Relaxed structures: Li2ZnSiS4

In Li2ZnSiS4, a fraction x of the Si atoms was replaced by Ge. Every composition used one cell of 16 atoms with 2 of these sites, and the atoms and the lattice relaxed.

Li2ZnSiS4 (C2), relaxed in PBEsol (VASP):
{"group": "C2", "cell": {"a": 7.825, "b": 9.957, "c": 5.534, "beta": 134.99}, "sites": [["Li", "2a", 0, 0.0001, 0], ["Li", "2b", 0, 0.2501, 0.5], ["S", "4c", 0.2208, 0.6297, 0.49], ["S", "4c", 0.2307, 0.8703, 0.9515], ["Si", "2b", 0, 0.75, 0.5], ["Zn", "2a", 0, 0.5, 0]]}

Li2ZnSiS4 (C2), relaxed in LDA (SIESTA):
{"group": "C2", "cell": {"a": 7.735, "b": 9.945, "c": 5.47, "beta": 134.99}, "sites": [["Li", "2a", 0, 0, 0], ["Li", "2b", 0, 0.25, 0.5], ["S", "4c", 0.2269, 0.6294, 0.4953], ["S", "4c", 0.2315, 0.8706, 0.9584], ["Si", "2b", 0, 0.75, 0.5], ["Zn", "2a", 0, 0.5, 0]]}

Li4Zn2SiGeS8 (C2), relaxed in LDA (SIESTA):
{"group": "C2", "cell": {"a": 7.746, "b": 10.078, "c": 7.752, "beta": 90.01}, "sites": [["Ge", "2a", 0, 0.5012, 0], ["Li", "2a", 0, 0.9974, 0], ["Li", "2b", 0, 0.5024, 0.5], ["Li", "4c", 0.248, 0.7496, 0.7471], ["S", "4c", 0.0004, 0.3762, 0.7616], ["S", "4c", 0.0039, 0.8787, 0.2719], ["S", "4c", 0.2286, 0.1188, 0.5023], ["S", "4c", 0.2382, 0.6265, 0.0026], ["Si", "2b", 0, 0.999, 0.5], ["Zn", "4c", 0.2484, 0.2501, 0.7466]]}

Li2ZnGeS4 (C2), relaxed in PBEsol (VASP):
{"group": "C2", "cell": {"a": 7.86, "b": 10.181, "c": 5.558, "beta": 134.99}, "sites": [["Ge", "2b", 0, 0.75, 0.5], ["Li", "2a", 0, 0.0001, 0], ["Li", "2b", 0, 0.2501, 0.5], ["S", "4c", 0.2283, 0.6261, 0.49], ["S", "4c", 0.2382, 0.8739, 0.9665], ["Zn", "2a", 0, 0.5, 0]]}

Li2ZnGeS4 (C2), relaxed in LDA (SIESTA):
{"group": "C2", "cell": {"a": 7.758, "b": 10.218, "c": 5.486, "beta": 134.95}, "sites": [["Ge", "2b", 0, 0.2501, 0.5], ["Li", "2a", 0, 0.9995, 0], ["Li", "2b", 0, 0.7499, 0.5], ["S", "4c", 0.235, 0.3746, 0.495], ["S", "4c", 0.2394, 0.1255, 0.9747], ["Zn", "2a", 0, 0.5003, 0]]}
